Relaxed structures: P42/mnm MgF2(101) on P-3m1 Mg3Sb2(01-11)

3 cells of MgF2(101) on 2 of Mg3Sb2(01-11), with [010] along [2-1-10]; the film is strained by −0.3% and −0.6% in the plane and +0.5% along its normal. The learned potential PET-MAD placed the film on the substrate, for up to three pairs of terminations. DFT then relaxed up to 6 Å on each side of the interface, with the rest of the substrate held and the rest of the film rigid, and the same atoms of each slab alone.

The interface (96 F, 90 Mg and 28 Sb atoms), relaxed in r2SCAN+rVV10:
214
Lattice="4.5591 0 0 0 16.4286 0 0 0 60.48" pbc="T T F"
Sb 2.275 5.274 7.813
Sb 4.555 13.488 7.813
Mg 4.553 5.576 9.291
Mg 2.273 13.791 9.291
Mg 2.273 7.616 9.409
Mg 4.552 15.83 9.409
Mg 2.277 3.302 9.864
Mg 4.557 11.516 9.864
Sb 2.272 0.431 10.698
Sb 4.552 8.645 10.698
Sb 4.556 3.896 11.606
Sb 2.277 12.111 11.606
Mg 0.002 6.615 12.715
Mg 2.282 14.829 12.715
Mg 0.013 1.242 12.913
Mg 2.293 9.456 12.913
Mg 2.278 4.254 13.159
Mg 4.558 12.469 13.159
Sb 2.28 6.788 14.445
Sb 0 15.002 14.445
Sb 2.28 2.078 14.865
Sb 0 10.292 14.865
Mg 2.28 4.641 16.27
Mg 0 12.855 16.27
Mg 0 7.591 16.386
Mg 2.28 15.805 16.386
Mg 0 2.327 16.503
Mg 2.28 10.541 16.503
Sb 0 4.89 17.908
Sb 2.28 13.104 17.908
Sb 0 0.18 18.328
Sb 2.28 8.394 18.328
Mg 0 2.743 19.732
Mg 2.28 10.957 19.732
Mg 2.28 5.693 19.849
Mg 0 13.908 19.849
Mg 2.28 0.429 19.965
Mg 0 8.643 19.965
Sb 2.28 2.992 21.37
Sb 0 11.206 21.37
Sb 0 6.496 21.79
Sb 2.28 14.711 21.79
Mg 2.28 0.845 23.195
Mg 0 9.06 23.195
Mg 0 3.796 23.311
Mg 2.28 12.01 23.311
Mg 2.28 6.746 23.427
Mg 0 14.96 23.427
Sb 0 1.094 24.832
Sb 2.28 9.309 24.832
Sb 2.28 4.599 25.252
Sb 0 12.813 25.252
Mg 2.336 7.126 26.509
Mg 4.503 15.34 26.51
Mg 2.087 1.942 26.851
Mg 0.194 10.156 26.853
Mg 4.547 4.727 27.011
Mg 2.292 12.942 27.01
Sb 0.068 7.498 28.026
Sb 2.213 15.714 28.026
Sb 0.039 2.882 29.246
Sb 2.245 11.096 29.245
Mg 4.472 0.051 29.674
Mg 2.369 8.264 29.673
Mg 0.294 5.717 30.225
Mg 1.989 13.931 30.224
Mg 2.231 3.538 31.064
Mg 0.053 11.752 31.064
Sb 2.637 6.308 31.58
Sb 4.205 14.521 31.58
F 1.604 3.189 32.97
F 0.681 11.403 32.97
F 1.148 0.529 33.308
F 1.135 8.744 33.308
F 0.611 5.71 33.777
F 1.674 13.924 33.778
Mg 0.26 1.986 34.102
Mg 2.268 4.833 34.123
Mg 4.515 7.448 34.118
Mg 2.024 10.2 34.102
Mg 0.017 13.047 34.123
Mg 2.328 15.662 34.118
F 3.752 3.583 34.717
F 3.09 11.799 34.717
F 3.309 0.912 34.801
F 3.534 9.126 34.801
F 3.04 6.463 34.949
F 3.803 14.677 34.949
F 1.005 2.157 35.864
F 0.813 7.611 35.922
F 1.279 10.372 35.865
F 1.472 15.825 35.923
F 1.523 4.74 35.986
F 0.763 12.955 35.985
Mg 2.369 0.977 36.636
Mg 0.009 3.725 36.632
Mg 4.475 9.191 36.636
Mg 2.276 11.94 36.632
Mg 2.224 6.45 36.695
Mg 0.061 14.664 36.694
F 3.215 2.573 37.418
F 3.709 5.335 37.412
F 3.118 8.058 37.43
F 3.629 10.787 37.418
F 3.135 13.55 37.412
F 3.726 16.272 37.43
F 1.419 1.039 38.417
F 0.886 3.772 38.444
F 0.866 9.254 38.417
F 1.399 11.986 38.444
F 1.395 6.512 38.471
F 0.89 14.727 38.471
Mg 2.283 2.637 39.212
Mg 0.002 5.375 39.211
Mg 2.283 8.113 39.212
Mg 0.002 10.851 39.211
Mg 2.283 13.589 39.212
Mg 0.002 16.327 39.211
F 3.67 1.494 39.98
F 3.175 4.231 39.98
F 3.67 6.97 39.98
F 3.175 9.707 39.98
F 3.67 12.446 39.98
F 3.175 15.183 39.98
F 1.389 2.705 40.981
F 0.895 5.443 40.981
F 1.389 8.182 40.981
F 0.895 10.919 40.981
F 1.389 13.658 40.981
F 0.895 16.395 40.981
Mg 0.002 1.56 41.749
Mg 2.283 4.298 41.75
Mg 0.002 7.036 41.749
Mg 2.283 9.775 41.75
Mg 0.002 12.512 41.749
Mg 2.283 15.251 41.75
F 3.175 0.416 42.518
F 3.67 3.155 42.518
F 3.175 5.892 42.518
F 3.67 8.631 42.518
F 3.175 11.368 42.518
F 3.67 14.107 42.518
F 0.895 1.628 43.519
F 1.389 4.367 43.519
F 0.895 7.104 43.519
F 1.389 9.843 43.519
F 0.895 12.58 43.519
F 1.389 15.319 43.519
Mg 2.283 0.484 44.288
Mg 0.002 3.221 44.287
Mg 2.283 5.96 44.288
Mg 0.002 8.698 44.287
Mg 2.283 11.436 44.288
Mg 0.002 14.174 44.287
F 3.175 2.077 45.056
F 3.67 4.816 45.056
F 3.175 7.553 45.056
F 3.67 10.293 45.056
F 3.175 13.03 45.056
F 3.67 15.769 45.056
F 1.389 0.552 46.057
F 0.895 3.289 46.057
F 1.389 6.028 46.057
F 0.895 8.765 46.057
F 1.389 11.504 46.057
F 0.895 14.242 46.057
Mg 2.283 2.145 46.826
Mg 0.002 4.883 46.825
Mg 2.283 7.621 46.826
Mg 0.002 10.359 46.825
Mg 2.283 13.097 46.826
Mg 0.002 15.835 46.825
F 3.67 1.002 47.594
F 3.175 3.738 47.594
F 3.67 6.478 47.594
F 3.175 9.215 47.594
F 3.67 11.954 47.594
F 3.175 14.691 47.594
F 1.39 2.208 48.603
F 0.891 4.94 48.604
F 1.39 7.684 48.603
F 0.891 10.416 48.604
F 1.39 13.16 48.603
F 0.891 15.893 48.604
Mg 0.025 1.058 49.375
Mg 2.262 3.796 49.376
Mg 0.025 6.535 49.375
Mg 2.262 9.273 49.376
Mg 0.025 12.011 49.375
Mg 2.262 14.749 49.376
F 3.669 2.654 50.09
F 3.18 5.389 50.091
F 3.669 8.13 50.09
F 3.18 10.865 50.091
F 3.669 13.606 50.09
F 3.18 16.341 50.091
F 0.894 1.135 51.212
F 1.397 3.874 51.213
F 0.894 6.611 51.212
F 1.397 9.35 51.213
F 0.894 12.087 51.212
F 1.397 14.826 51.213
Mg 2.414 0.027 51.886
Mg 4.436 2.764 51.887
Mg 2.414 5.503 51.886
Mg 4.436 8.24 51.887
Mg 2.414 10.979 51.886
Mg 4.436 13.717 51.887
F 3.176 1.565 52.678
F 3.67 4.302 52.68
F 3.176 7.041 52.678
F 3.67 9.778 52.68
F 3.176 12.517 52.678
F 3.67 15.254 52.68

The strained slab of P42/mnm MgF2(101) alone (96 F and 48 Mg atoms), relaxed in r2SCAN+rVV10:
144
Lattice="4.5591 0 0 0 16.4286 0 0 0 33.6" pbc="T T F"
F 0.892 0.475 7.144
F 1.393 3.213 7.145
F 0.891 5.951 7.145
F 1.394 8.688 7.145
F 0.891 11.427 7.145
F 1.393 14.165 7.145
Mg 0.131 2.017 7.924
Mg 2.154 4.755 7.924
Mg 0.131 7.493 7.924
Mg 2.154 10.231 7.924
Mg 0.131 12.969 7.924
Mg 2.154 15.707 7.924
F 3.166 0.914 8.601
F 3.677 3.652 8.601
F 3.165 6.391 8.601
F 3.677 9.128 8.601
F 3.166 11.867 8.601
F 3.677 14.604 8.601
F 0.889 2.134 9.723
F 1.395 4.872 9.723
F 0.889 7.61 9.723
F 1.395 10.348 9.723
F 0.889 13.086 9.723
F 1.395 15.824 9.723
Mg 2.303 0.995 10.436
Mg 4.54 3.733 10.436
Mg 2.303 6.471 10.436
Mg 4.539 9.209 10.435
Mg 2.303 11.947 10.436
Mg 4.539 14.685 10.436
F 3.167 2.589 11.21
F 3.676 5.327 11.209
F 3.166 8.066 11.209
F 3.676 10.804 11.209
F 3.167 13.541 11.21
F 3.675 16.279 11.21
F 1.402 1.045 12.223
F 0.881 3.784 12.223
F 1.402 6.522 12.223
F 0.882 9.26 12.223
F 1.402 11.998 12.223
F 0.881 14.736 12.223
Mg 2.282 2.643 12.994
Mg 0.001 5.381 12.994
Mg 2.282 8.12 12.994
Mg 0.001 10.857 12.994
Mg 2.282 13.596 12.994
Mg 0.001 16.334 12.994
F 3.669 1.5 13.763
F 3.174 4.237 13.762
F 3.669 6.976 13.763
F 3.174 9.713 13.762
F 3.669 12.453 13.763
F 3.174 15.189 13.762
F 1.387 2.712 14.764
F 0.894 5.449 14.764
F 1.387 8.188 14.764
F 0.894 10.925 14.764
F 1.387 13.664 14.764
F 0.894 16.401 14.764
Mg 0.001 1.566 15.532
Mg 2.282 4.305 15.533
Mg 0.001 7.043 15.532
Mg 2.282 9.781 15.533
Mg 0.001 12.519 15.532
Mg 2.282 15.257 15.533
F 3.174 0.422 16.3
F 3.669 3.162 16.301
F 3.174 5.898 16.3
F 3.669 8.638 16.301
F 3.174 11.374 16.3
F 3.669 14.114 16.301
F 0.894 1.634 17.301
F 1.387 4.373 17.302
F 0.894 7.111 17.301
F 1.387 9.849 17.302
F 0.894 12.587 17.301
F 1.387 15.326 17.302
Mg 2.282 0.49 18.07
Mg 0.001 3.228 18.07
Mg 2.282 5.966 18.07
Mg 0.001 8.704 18.07
Mg 2.282 11.442 18.07
Mg 0.001 14.18 18.07
F 3.174 2.084 18.838
F 3.669 4.823 18.839
F 3.174 7.56 18.838
F 3.669 10.299 18.839
F 3.174 13.036 18.838
F 3.669 15.775 18.839
F 1.387 0.558 19.84
F 0.894 3.296 19.839
F 1.387 6.035 19.84
F 0.894 8.772 19.839
F 1.387 11.511 19.84
F 0.894 14.248 19.839
Mg 2.282 2.151 20.608
Mg 0.001 4.889 20.608
Mg 2.282 7.628 20.608
Mg 0.001 10.365 20.608
Mg 2.282 13.104 20.608
Mg 0.001 15.841 20.608
F 3.669 1.008 21.377
F 3.174 3.745 21.377
F 3.669 6.484 21.377
F 3.174 9.221 21.377
F 3.669 11.96 21.377
F 3.174 14.697 21.377
F 1.389 2.214 22.385
F 0.89 4.947 22.387
F 1.389 7.69 22.385
F 0.89 10.423 22.387
F 1.389 13.167 22.385
F 0.89 15.899 22.387
Mg 0.024 1.065 23.158
Mg 2.261 3.803 23.158
Mg 0.024 6.541 23.158
Mg 2.261 9.279 23.158
Mg 0.024 12.017 23.158
Mg 2.261 14.755 23.158
F 3.668 2.66 23.873
F 3.179 5.395 23.874
F 3.668 8.136 23.873
F 3.179 10.871 23.874
F 3.668 13.612 23.873
F 3.179 16.347 23.874
F 0.893 1.141 24.995
F 1.396 3.88 24.995
F 0.893 6.618 24.995
F 1.396 9.356 24.995
F 0.893 12.094 24.995
F 1.396 14.832 24.995
Mg 2.413 0.033 25.669
Mg 4.434 2.771 25.669
Mg 2.413 5.509 25.669
Mg 4.434 8.247 25.669
Mg 2.413 10.985 25.669
Mg 4.434 13.723 25.669
F 3.175 1.571 26.46
F 3.669 4.308 26.462
F 3.175 7.047 26.46
F 3.669 9.784 26.462
F 3.175 12.523 26.46
F 3.669 15.261 26.462
